Relaxed structures from a DFT study of interstitial H in amorphous InGaZnO4

They can include metastable forms and reference structures, such as a clean host or a free molecule. Learned potentials proposed many of the starting structures, and made any amorphous part.

A periodic cell (Ga24HIn24O96Zn24, charge +1), relaxed in HSE06:
169
Lattice="12.9318 0 0 0 12.9318 0 0 0 12.9318" pbc="T T T"
O 11.083 1.639 0.086
In 7.754 3.539 0.122
O 4.484 8.71 0.245
Zn 2.743 9.675 0.208
O 0.155 6.322 0.326
Zn 11.195 6.044 0.443
In 6.205 7.209 0.448
O 1.82 11.682 0.445
O 7.877 1.435 0.526
O 2.424 1.456 0.58
O 7.853 5.71 0.565
Ga 3.258 5.418 0.733
Ga 1.432 2.977 0.838
O 4.986 0.961 0.856
Ga 0.232 10.817 1.036
O 1.158 9.195 1.099
In 5.605 10.242 1.173
O 4.912 5.794 1.356
In 10.998 3.246 1.513
Ga 8.665 11.621 1.546
Ga 0.618 7.558 1.598
Zn 10.44 8.65 1.72
Zn 2.762 12.818 1.733
O 2.26 4.281 1.874
O 6.751 8.668 1.946
O 6.836 11.842 1.925
O 0.015 2.662 1.962
O 8.895 3.413 1.96
O 10.844 5.333 2.262
O 4.082 11.306 2.346
O 9.508 10.202 2.353
In 8.731 5.509 2.486
O 1.957 6.671 2.483
O 9.602 12.913 2.484
In 8.367 1.553 2.751
O 12.187 8.106 2.762
O 12.619 11.111 2.751
In 5.299 0.156 2.95
Zn 5.315 5.403 3.137
O 9.378 7.468 3.078
O 6.421 1.854 3.255
O 3.111 0.813 3.38
Ga 1.451 5.006 3.395
Zn 10.907 11.758 3.403
In 8.027 9.007 3.532
Ga 12.903 2.344 3.795
O 11.102 2.729 3.804
O 7.15 5.083 3.802
O 2.398 9.111 3.825
Zn 0.409 9.635 3.788
Ga 2.914 7.396 3.897
Zn 3.24 2.655 3.999
In 11.17 6.613 3.953
Ga 3.651 10.483 3.972
O 4.681 7.014 4.064
O 1.447 3.339 4.272
O 4.551 3.972 4.275
O 12.835 5.47 4.411
O 5.259 9.758 4.428
O 0.275 0.736 4.592
In 6.442 3.202 4.831
Ga 2.018 0.269 4.943
O 2.387 5.862 4.913
O 8.513 2.296 4.995
O 9.516 5.211 4.958
O 5.411 12.525 4.976
Ga 10.027 3.365 5.117
O 8.219 10.335 5.056
O 2.617 11.496 5.08
O 7.269 7.631 5.267
O 10.709 12.003 5.296
Ga 5.447 8.203 5.38
Ga 7.681 5.806 5.553
Zn 6.455 11.018 5.619
O 0.262 9.585 5.688
Zn 4.241 5.546 5.767
O 3.055 1.521 5.88
Ga 0.91 5.348 6.001
O 11.189 7.343 5.968
Zn 12.135 12.897 6.191
O 6.228 4.851 6.31
Ga 9.384 11.212 6.308
H 10.19 8.691 6.516
In 4.801 0.598 6.649
Zn 8.04 1.255 6.624
O 4.411 7.372 6.647
Zn 1.601 10.726 6.586
O 6.242 2.149 6.677
Ga 12.741 8.162 6.67
O 10.56 3.568 6.842
O 7.791 12.227 6.794
O 0.621 3.786 6.893
O 6.045 9.495 6.99
O 0.998 12.596 6.954
In 10.424 5.678 7.054
O 9.687 9.312 7.092
O 0.815 6.694 7.214
O 3.437 4.544 7.289
O 8.458 6.242 7.289
In 7.808 8.4 7.274
In 2.335 2.736 7.381
In 5.322 3.728 7.968
O 2.539 9.937 8.026
O 10.215 11.667 7.986
O 11.736 1.066 8.061
In 4.277 8.835 8.111
In 12.097 3.241 8.311
O 4.134 1.953 8.352
O 12.459 8.677 8.399
O 5.164 12.426 8.356
O 8.507 1.157 8.62
O 11.512 5.306 8.728
Zn 11.126 10.094 8.728
Zn 2.867 5.776 8.773
In 7.16 12.283 8.837
In 0.625 0.143 8.938
Ga 10.208 0.353 8.875
O 1.242 2.26 9.105
Zn 12.789 6.666 9.104
Zn 7.837 5.872 9.217
O 7.338 7.749 9.152
O 3.052 7.548 9.35
O 6.684 4.18 9.51
In 1.28 9.398 9.602
O 0.053 11.162 9.583
Ga 4.45 0.703 9.739
O 3.988 4.413 9.822
O 7.69 10.663 9.925
Zn 7.496 2.313 9.979
O 5.133 9.292 10.041
O 1.273 5.34 10.15
O 11.305 2.934 10.232
O 3.093 12.357 10.19
Ga 6.941 9.032 10.394
O 6.299 0.746 10.473
O 10.502 9.791 10.505
O 9.182 5.695 10.588
In 2.247 3.466 10.669
O 10.244 12.834 10.667
O 0.18 7.847 10.804
Zn 4.172 10.844 10.827
Ga 10.085 4.145 10.959
Ga 5.394 4.654 10.966
O 0.175 0.512 11.085
O 3.588 1.742 11.131
Zn 9.194 10.974 11.128
Zn 11.874 11.714 11.135
In 3.966 7.831 11.207
O 2.638 9.612 11.212
O 8.736 2.881 11.316
O 5.504 6.389 11.477
Ga 12.183 2.074 11.631
Ga 1.047 6.443 11.639
Zn 11.604 8.836 11.719
In 2.102 0.207 11.839
Zn 8.855 7.014 11.977
O 7.468 8.374 12.02
O 0.679 3.155 12.092
O 5.854 3.365 12.211
Zn 9.467 0.905 12.29
O 5.351 11.321 12.31
O 2.669 6.675 12.449
In 6.525 0.048 12.617
O 3.275 3.902 12.563
O 10.723 4.38 12.648
O 11.928 10.602 12.693
O 8.541 11.918 12.665
Ga 4.292 2.335 12.788
O 10.448 7.765 12.93

A periodic cell (Ga24HIn24O96Zn24, charge -1), relaxed in r2SCAN:
169
Lattice="12.9318 0 0 0 12.9318 0 0 0 12.9318" pbc="T T T"
O 10.572 7.889 0.028
O 11.258 1.603 0.134
Zn 2.581 9.725 0.236
Zn 10.977 6.051 0.296
O 0.025 6.155 0.306
O 4.294 8.813 0.328
In 6.431 7.205 0.379
O 1.717 11.591 0.528
O 7.911 5.691 0.56
O 5.426 1.201 0.729
Ga 3.37 5.394 0.744
O 2.487 1.308 0.814
O 0.883 9.05 0.834
Ga 1.639 2.932 0.941
Ga 0.092 10.743 1.032
In 5.452 10.306 1.173
O 5.003 5.871 1.338
In 11.122 3.295 1.446
Ga 0.476 7.438 1.553
Ga 8.597 11.543 1.612
O 8.973 3.238 1.732
Zn 10.426 8.592 1.793
O 6.737 8.732 1.845
O 6.787 11.823 1.865
O 2.426 4.298 1.963
O 0.128 2.863 2.054
Zn 2.337 12.753 2.097
O 10.847 5.31 2.175
In 8.731 5.349 2.429
O 9.495 10.157 2.417
O 3.975 11.556 2.39
O 9.654 12.861 2.368
O 1.831 6.672 2.507
In 5.449 0.334 2.78
O 12.149 8.035 2.817
O 12.515 10.963 2.757
H 3.928 1.425 3.09
Zn 5.33 5.391 3.118
O 9.338 7.378 3.053
In 8.906 1.646 3.152
O 6.85 1.776 3.294
Ga 1.447 4.933 3.428
Zn 10.806 11.579 3.427
O 1.302 0.559 3.485
In 7.959 8.903 3.512
O 11.001 2.542 3.687
O 2.394 9.202 3.721
Ga 0.131 2.091 3.808
O 7.176 5.033 3.764
Ga 2.859 7.446 3.838
Zn 0.378 9.525 3.782
Zn 3.27 2.569 4.035
In 11.125 6.514 3.974
O 4.626 7.014 4.015
Ga 3.639 10.637 4
O 1.536 3.298 4.334
O 4.587 3.966 4.301
O 5.219 9.754 4.309
O 12.79 5.334 4.429
In 6.499 3.15 4.799
O 5.406 12.523 4.829
O 9.571 5.125 4.926
O 2.342 5.928 4.93
O 8.164 10.29 4.99
O 8.7 2.313 5.221
Ga 10.261 3.351 5.178
O 7.212 7.58 5.193
O 2.651 11.585 5.199
Ga 1.554 0.226 5.324
Ga 5.394 8.218 5.335
O 10.606 11.98 5.266
O 12.869 1.303 5.493
Ga 7.74 5.771 5.519
Zn 6.441 11.03 5.503
Zn 4.23 5.533 5.709
O 0.263 9.499 5.678
O 2.979 1.436 5.827
Ga 0.866 5.442 6.021
O 11.228 7.169 5.987
O 6.328 4.779 6.24
Ga 9.373 11.08 6.322
In 4.754 0.527 6.536
Zn 1.65 10.562 6.549
Zn 11.876 12.83 6.489
O 6.277 2.047 6.641
O 4.399 7.339 6.614
Zn 8.106 1.205 6.708
Ga 12.581 8.182 6.725
O 7.804 12.176 6.773
O 10.776 3.614 6.883
O 5.987 9.505 6.881
O 0.919 12.364 7.008
O 0.734 3.977 7.089
In 10.435 5.67 7.19
O 8.484 6.285 7.24
In 7.832 8.439 7.157
O 9.588 9.421 7.181
In 2.395 2.791 7.304
O 3.549 4.565 7.291
O 0.748 6.747 7.29
In 5.444 3.714 7.905
O 10.466 11.677 7.922
O 2.565 9.883 8.038
In 4.316 8.775 8.116
O 11.858 0.998 8.285
O 4.172 1.983 8.294
O 5.056 12.364 8.276
In 12.249 3.111 8.362
O 12.344 8.66 8.472
O 8.624 1.004 8.683
Zn 10.777 9.849 8.712
Zn 2.919 5.738 8.802
In 7.082 12.248 8.759
In 0.889 0.044 9.025
Ga 10.317 0.235 8.973
O 11.439 5.199 8.967
O 1.372 2.207 9.086
Zn 12.82 6.585 9.139
O 7.256 7.896 9.068
O 6.502 4.756 9.292
Zn 7.904 6.051 9.261
O 3.059 7.518 9.388
In 1.256 9.322 9.569
Ga 4.435 0.728 9.662
O 0.161 11.126 9.704
O 3.933 4.431 9.924
O 5.074 9.39 10.041
O 7.691 10.785 10.017
O 2.968 12.446 10.118
Zn 7.875 1.998 10.246
O 1.229 5.278 10.164
O 6.271 0.704 10.304
O 11.437 2.943 10.291
Ga 6.884 9.143 10.343
O 9.449 6.228 10.41
O 8.66 3.679 10.548
Ga 10.317 4.53 10.556
O 10.269 9.396 10.559
In 2.305 3.414 10.716
O 10.358 12.634 10.74
Ga 5.476 4.877 10.828
O 0.215 7.791 10.831
Zn 4.062 10.905 10.771
O 0.341 0.548 11.171
O 3.722 1.707 11.191
O 2.574 9.661 11.207
Zn 9.278 10.904 11.178
Zn 12.12 11.829 11.194
In 3.891 7.91 11.292
Zn 9.241 7.812 11.43
O 5.499 6.577 11.495
Ga 12.311 2.105 11.655
Ga 1.014 6.331 11.686
Zn 11.791 8.904 11.746
In 2.269 0.199 12.016
O 6.074 3.592 12.017
O 7.519 8.567 11.963
O 8.116 1.569 12.23
O 0.806 3.153 12.204
O 5.193 11.454 12.288
In 6.64 0.019 12.399
Zn 9.765 0.605 12.469
O 10.488 4.382 12.474
O 2.647 6.596 12.474
Ga 4.687 2.499 12.639
In 8.177 3.727 12.632
O 3.365 3.801 12.674
O 11.771 10.684 12.665
O 8.59 11.857 12.729

A periodic cell (Ga24HIn24O96Zn24, charge -1), relaxed in HSE06:
169
Lattice="12.9318 0 0 0 12.9318 0 0 0 12.9318" pbc="T T T"
O 10.564 7.884 0.026
O 11.24 1.623 0.11
Zn 2.584 9.728 0.222
Zn 10.998 6.05 0.305
O 0.035 6.198 0.3
O 4.306 8.831 0.309
In 6.427 7.198 0.378
O 1.724 11.61 0.511
O 7.892 5.677 0.567
O 5.429 1.193 0.732
Ga 3.369 5.393 0.736
O 2.496 1.32 0.795
Ga 1.626 2.928 0.944
O 0.91 9.07 0.881
Ga 0.112 10.758 1.034
In 5.464 10.302 1.171
O 4.988 5.887 1.348
In 11.107 3.292 1.442
Ga 0.482 7.454 1.567
Ga 8.589 11.55 1.618
O 8.968 3.238 1.723
Zn 10.417 8.588 1.792
O 6.73 8.722 1.849
O 2.374 4.324 1.937
O 6.783 11.809 1.886
O 0.103 2.815 2.029
Zn 2.375 12.761 2.076
O 10.835 5.304 2.179
In 8.729 5.349 2.418
O 9.48 10.156 2.406
O 3.987 11.539 2.398
O 9.634 12.867 2.381
O 1.817 6.682 2.537
In 5.467 0.324 2.795
O 12.138 8.032 2.816
O 12.516 10.975 2.751
H 3.964 1.422 3.099
Zn 5.334 5.402 3.125
O 9.33 7.372 3.054
In 8.91 1.659 3.151
O 6.863 1.767 3.308
Ga 1.439 4.946 3.431
Zn 10.798 11.583 3.419
O 1.372 0.587 3.477
In 7.959 8.897 3.505
O 10.982 2.551 3.675
O 2.388 9.194 3.747
Ga 0.143 2.073 3.781
O 7.185 5.03 3.755
Zn 0.369 9.535 3.788
Ga 2.851 7.444 3.86
In 11.119 6.514 3.971
O 4.611 7.005 4.04
Ga 3.628 10.63 4.004
Zn 3.261 2.567 4.056
O 1.518 3.301 4.306
O 4.592 3.963 4.3
O 5.196 9.747 4.338
O 12.781 5.34 4.431
In 6.499 3.155 4.783
O 5.408 12.525 4.842
O 9.568 5.129 4.924
O 2.328 5.918 4.942
O 8.153 10.279 4.979
O 8.709 2.31 5.221
Ga 10.256 3.359 5.168
O 7.209 7.576 5.195
O 2.638 11.585 5.194
Ga 1.565 0.233 5.319
Ga 5.394 8.212 5.35
O 10.601 11.95 5.265
O 12.853 1.249 5.435
Ga 7.749 5.771 5.509
Zn 6.431 11.015 5.504
Zn 4.215 5.533 5.713
O 0.261 9.494 5.684
O 2.977 1.446 5.858
Ga 0.852 5.414 6.021
O 11.219 7.174 5.978
O 6.355 4.764 6.228
Ga 9.36 11.07 6.313
In 4.761 0.541 6.532
Zn 11.876 12.806 6.483
O 6.274 2.053 6.619
O 4.4 7.336 6.626
Zn 1.641 10.573 6.554
Zn 8.095 1.196 6.695
Ga 12.578 8.176 6.723
O 7.806 12.167 6.781
O 10.806 3.639 6.857
O 5.984 9.484 6.894
O 0.928 12.385 7.017
O 0.755 3.946 7.088
In 10.437 5.679 7.177
O 8.49 6.283 7.233
In 7.822 8.426 7.159
O 9.555 9.426 7.188
O 3.578 4.556 7.306
O 0.712 6.723 7.279
In 2.428 2.792 7.352
In 5.473 3.714 7.882
O 10.479 11.676 7.911
O 2.551 9.849 8.03
In 4.306 8.768 8.119
O 11.849 1.014 8.284
O 4.206 1.999 8.307
O 5.066 12.391 8.263
In 12.244 3.124 8.353
O 12.353 8.673 8.463
O 8.62 0.991 8.681
Zn 10.763 9.835 8.704
Zn 2.941 5.734 8.821
In 7.076 12.245 8.756
In 0.871 0.066 9.022
Ga 10.315 0.227 8.96
O 11.425 5.213 8.951
O 1.387 2.204 9.101
Zn 12.823 6.581 9.14
O 7.264 7.893 9.065
O 6.495 4.736 9.296
Zn 7.896 6.045 9.253
O 3.087 7.51 9.396
In 1.253 9.345 9.572
Ga 4.443 0.735 9.669
O 0.188 11.151 9.71
O 3.92 4.434 9.95
O 5.076 9.383 10.032
O 7.68 10.781 10.001
O 2.997 12.451 10.142
Zn 7.881 1.985 10.25
O 1.228 5.289 10.181
O 6.271 0.686 10.309
O 11.459 2.974 10.282
Ga 6.881 9.139 10.336
O 9.437 6.215 10.412
O 8.667 3.664 10.565
Ga 10.311 4.533 10.561
O 10.259 9.404 10.559
In 2.306 3.423 10.737
O 10.354 12.632 10.728
Ga 5.471 4.864 10.833
O 0.221 7.811 10.822
Zn 4.078 10.898 10.794
O 0.338 0.563 11.166
O 3.722 1.717 11.193
O 2.582 9.65 11.197
Zn 9.257 10.913 11.17
Zn 12.12 11.84 11.19
In 3.903 7.908 11.292
Zn 9.236 7.807 11.427
O 5.491 6.562 11.505
Ga 12.309 2.121 11.648
Ga 1.026 6.363 11.683
Zn 11.774 8.906 11.745
In 2.257 0.22 12.003
O 6.072 3.589 12.026
O 7.505 8.55 11.952
O 8.105 1.568 12.232
O 0.812 3.148 12.203
O 5.231 11.44 12.296
In 6.637 0.025 12.403
Zn 9.756 0.607 12.455
O 10.494 4.389 12.476
O 2.654 6.605 12.476
Ga 4.686 2.492 12.644
In 8.169 3.724 12.631
O 3.376 3.8 12.687
O 11.808 10.685 12.658
O 8.581 11.864 12.737

A periodic cell (Ga24HIn24O96Zn24, charge -1), relaxed in r2SCAN:
169
Lattice="12.9318 0 0 0 12.9318 0 0 0 12.9318" pbc="T T T"
O 10.543 7.849 0.005
O 11.086 1.651 0.067
Ga 4.259 2.409 0.137
In 7.705 3.486 0.198
O 4.615 8.618 0.171
Zn 2.759 9.119 0.203
O 0.119 6.331 0.325
Zn 11.109 6.076 0.395
In 6.382 7.147 0.37
O 1.708 11.871 0.439
O 7.872 1.373 0.554
O 2.425 1.618 0.589
Ga 3.268 5.527 0.677
O 7.761 5.549 0.724
O 4.858 0.675 0.79
Ga 1.282 3.01 0.825
Ga 0.269 10.871 1.03
O 1.118 9.193 1.055
In 5.657 10.171 1.151
O 4.9 5.896 1.341
In 10.968 3.25 1.527
Ga 0.574 7.547 1.619
Ga 8.713 11.591 1.56
Zn 2.963 12.796 1.571
H 4.338 3.049 1.712
O 2.122 4.408 1.668
Zn 10.454 8.625 1.754
O 6.837 8.614 1.925
O 12.881 2.614 1.974
O 8.917 3.347 2.031
O 6.893 11.764 1.959
O 10.843 5.329 2.231
O 4.123 11.221 2.312
O 9.58 10.196 2.399
O 1.993 6.72 2.458
O 9.664 12.889 2.49
In 8.728 5.467 2.567
O 12.198 8.093 2.817
O 12.606 11.07 2.75
In 8.412 1.499 2.857
In 5.366 0.065 2.95
Zn 5.346 5.412 3.08
O 9.405 7.449 3.096
O 6.429 1.817 3.243
Zn 3.434 2.772 3.236
O 3.232 0.811 3.254
Ga 1.502 5.008 3.352
Zn 10.879 11.647 3.457
In 8.042 8.986 3.566
Ga 0.028 2.395 3.838
O 2.389 9.118 3.824
Zn 0.41 9.634 3.81
O 11.149 2.748 3.896
O 7.125 5.042 3.854
Ga 2.938 7.412 3.901
O 1.653 3.266 4.046
In 11.186 6.554 3.97
Ga 3.658 10.478 3.961
O 4.703 7.009 4.054
O 4.536 4.006 4.226
O 12.864 5.362 4.338
O 5.265 9.742 4.424
O 0.347 0.763 4.596
Ga 2.14 0.357 4.745
In 6.378 3.167 4.846
O 2.373 5.885 4.888
O 8.519 2.267 5.019
O 9.498 5.193 4.958
O 8.23 10.387 5.015
O 2.573 11.529 4.995
O 5.419 12.486 4.997
Ga 10.028 3.358 5.18
O 7.275 7.61 5.269
O 10.708 11.974 5.338
Ga 5.46 8.19 5.392
Ga 7.647 5.779 5.595
Zn 6.492 11.011 5.638
Zn 4.231 5.51 5.711
O 0.26 9.591 5.705
O 3.078 1.433 5.899
Ga 0.877 5.412 5.985
O 11.344 7.146 5.975
Zn 12.18 12.83 6.157
O 6.165 4.842 6.332
Ga 9.422 11.112 6.404
Zn 1.598 10.773 6.547
O 4.367 7.367 6.628
In 4.796 0.574 6.684
Zn 8.059 1.243 6.661
O 6.253 2.127 6.705
O 0.558 3.764 6.729
Ga 12.692 8.189 6.706
O 7.828 12.216 6.828
O 10.469 3.571 6.93
O 6.057 9.477 6.972
O 0.944 12.555 7.023
In 10.371 5.695 7.138
O 3.371 4.547 7.221
O 0.905 6.739 7.235
O 9.638 9.373 7.165
In 2.303 2.726 7.262
O 8.391 6.202 7.332
In 7.877 8.401 7.29
In 5.288 3.75 8.018
O 2.528 10 8.008
O 11.727 1.101 8.093
In 4.269 8.889 8.06
O 10.289 11.651 8.092
In 12.109 3.258 8.294
O 4.102 1.965 8.378
O 12.425 8.696 8.446
O 5.158 12.421 8.405
Zn 2.827 5.84 8.623
O 8.528 1.177 8.668
O 11.594 5.333 8.726
Zn 10.785 9.823 8.73
Ga 10.224 0.352 8.909
In 7.172 12.32 8.862
In 0.59 0.165 8.958
O 1.217 2.343 9.044
Zn 12.835 6.712 9.109
O 7.357 7.778 9.199
Zn 7.691 5.864 9.336
O 3.057 7.574 9.295
O 6.68 4.152 9.553
In 1.294 9.463 9.623
O 3.999 4.484 9.712
Ga 4.452 0.751 9.79
O 0.121 11.213 9.791
O 7.767 10.705 9.927
Zn 7.489 2.365 10.018
O 5.131 9.344 9.993
O 1.289 5.414 10.149
O 11.226 2.999 10.2
O 3.129 12.383 10.258
Ga 6.926 9.131 10.385
O 6.316 0.761 10.485
O 9.253 5.852 10.524
In 2.275 3.508 10.6
O 10.224 9.324 10.565
O 10.251 12.781 10.714
O 0.213 7.911 10.828
Zn 4.149 10.85 10.926
Ga 10.033 4.249 10.961
O 0.161 0.679 11.076
Ga 5.165 4.558 11.15
In 4.075 7.781 11.093
Zn 9.289 10.924 11.139
O 3.596 1.827 11.193
O 2.68 9.576 11.246
Zn 11.979 11.929 11.255
O 8.726 2.958 11.362
O 5.564 6.324 11.44
Zn 9.237 7.641 11.38
Ga 12.127 2.235 11.614
Ga 1.038 6.474 11.655
In 2.099 0.335 11.839
Zn 11.748 8.94 11.761
O 0.677 3.27 12.048
O 7.54 8.433 11.97
O 5.857 3.207 12.23
O 5.547 11.174 12.227
Zn 9.472 0.864 12.34
O 3.482 4.181 12.324
O 2.641 6.883 12.479
In 6.529 0.014 12.583
O 10.822 4.372 12.609
O 11.909 10.674 12.686
O 8.618 11.872 12.678

A periodic cell (Ga24HIn24O96Zn24, charge -1), relaxed in HSE06:
169
Lattice="12.9318 0 0 0 12.9318 0 0 0 12.9318" pbc="T T T"
O 10.544 7.848 0.002
O 11.079 1.669 0.054
Ga 4.25 2.409 0.136
In 7.7 3.484 0.194
O 4.624 8.625 0.165
Zn 2.756 9.102 0.182
O 0.128 6.377 0.304
Zn 11.134 6.082 0.41
In 6.375 7.147 0.373
O 1.709 11.896 0.441
O 7.859 1.375 0.548
O 2.424 1.626 0.583
Ga 3.269 5.528 0.674
O 7.736 5.537 0.741
O 4.857 0.686 0.803
Ga 1.286 3.018 0.824
Ga 0.287 10.878 1.027
O 1.143 9.205 1.083
In 5.648 10.171 1.163
O 4.888 5.914 1.35
In 10.965 3.256 1.517
Ga 0.58 7.561 1.624
Ga 8.685 11.592 1.567
Zn 2.986 12.807 1.565
H 4.329 3.069 1.709
O 2.098 4.433 1.658
Zn 10.444 8.621 1.753
O 6.831 8.621 1.924
O 12.871 2.614 1.953
O 8.921 3.34 2.018
O 6.876 11.76 1.974
O 10.834 5.329 2.238
O 4.127 11.218 2.33
O 9.558 10.193 2.386
O 1.97 6.723 2.485
O 9.635 12.892 2.487
In 8.727 5.46 2.56
O 12.595 11.065 2.735
O 12.187 8.087 2.807
In 8.409 1.51 2.852
In 5.369 0.054 2.974
Zn 5.349 5.413 3.084
O 9.394 7.441 3.092
Zn 3.435 2.773 3.238
O 3.248 0.809 3.267
O 6.441 1.79 3.271
Ga 1.487 5.009 3.356
Zn 10.856 11.632 3.428
In 8.039 8.974 3.561
Ga 0.026 2.372 3.808
O 7.135 5.034 3.847
O 2.387 9.106 3.849
Zn 0.41 9.64 3.807
O 11.157 2.744 3.889
Ga 2.929 7.401 3.92
O 1.638 3.261 4.016
In 11.182 6.558 3.964
Ga 3.648 10.469 3.97
O 4.691 6.999 4.065
O 4.552 3.996 4.227
O 12.859 5.375 4.348
O 5.245 9.731 4.44
O 0.362 0.751 4.573
Ga 2.152 0.354 4.745
In 6.387 3.168 4.841
O 9.499 5.188 4.948
O 2.37 5.866 4.894
O 8.53 2.268 5.016
O 8.215 10.368 5.005
O 2.569 11.526 4.999
O 5.409 12.478 5.013
Ga 10.036 3.359 5.167
O 7.268 7.599 5.268
O 10.689 11.948 5.314
Ga 5.455 8.18 5.395
Ga 7.656 5.772 5.587
Zn 6.481 10.993 5.641
Zn 4.238 5.501 5.713
O 0.242 9.609 5.699
O 3.053 1.408 5.94
Ga 0.872 5.422 5.99
O 11.316 7.171 5.955
Zn 12.192 12.764 6.092
O 6.19 4.823 6.327
Ga 9.407 11.105 6.395
Zn 8.048 1.229 6.65
O 4.368 7.361 6.627
Zn 1.601 10.767 6.558
In 4.796 0.58 6.686
O 6.249 2.12 6.683
Ga 12.664 8.211 6.695
O 0.593 3.787 6.765
O 7.829 12.204 6.832
O 10.5 3.592 6.904
O 6.051 9.454 6.978
O 0.9 12.533 7.034
In 10.381 5.703 7.113
O 3.412 4.532 7.234
O 0.877 6.773 7.204
O 9.601 9.38 7.171
In 2.322 2.736 7.284
O 8.409 6.202 7.316
In 7.866 8.384 7.279
In 5.31 3.735 8.013
O 2.53 9.966 8.01
O 11.703 1.139 8.144
In 4.27 8.866 8.065
O 10.302 11.656 8.072
In 12.104 3.281 8.293
O 4.124 1.967 8.382
O 12.421 8.726 8.434
O 5.171 12.441 8.399
O 8.516 1.155 8.671
O 11.609 5.356 8.687
Zn 2.882 5.808 8.661
Zn 10.761 9.817 8.723
In 0.538 0.199 8.942
Ga 10.213 0.34 8.912
In 7.166 12.315 8.859
O 1.229 2.341 9.044
Zn 12.86 6.724 9.081
O 7.362 7.771 9.183
Zn 7.714 5.855 9.323
O 3.112 7.543 9.3
O 6.686 4.145 9.533
In 1.289 9.498 9.623
O 4.003 4.447 9.726
Ga 4.463 0.759 9.8
O 0.163 11.253 9.802
O 7.748 10.711 9.931
Zn 7.494 2.362 10.023
O 5.141 9.334 9.991
O 11.244 3.048 10.211
O 1.306 5.419 10.155
O 3.183 12.384 10.306
Ga 6.934 9.117 10.37
O 6.313 0.759 10.499
O 9.266 5.853 10.52
In 2.268 3.505 10.612
O 10.216 9.333 10.567
O 10.253 12.766 10.714
O 0.228 7.928 10.802
Zn 4.173 10.835 10.943
Ga 10.031 4.257 10.982
O 0.171 0.698 11.078
In 4.093 7.784 11.096
Zn 9.271 10.932 11.139
O 3.584 1.837 11.195
Ga 5.15 4.555 11.165
O 2.687 9.563 11.23
Zn 11.994 11.942 11.257
O 8.718 2.98 11.366
Zn 9.238 7.64 11.385
O 5.55 6.314 11.456
Ga 12.13 2.248 11.609
Ga 1.054 6.501 11.639
In 2.099 0.34 11.832
Zn 11.742 8.939 11.751
O 0.68 3.275 12.049
O 7.529 8.41 11.955
O 5.849 3.217 12.245
O 3.476 4.183 12.33
O 5.551 11.183 12.263
Zn 9.477 0.839 12.367
O 2.649 6.889 12.479
In 6.515 0.023 12.592
O 10.815 4.385 12.626
O 11.946 10.671 12.672
O 8.61 11.877 12.69
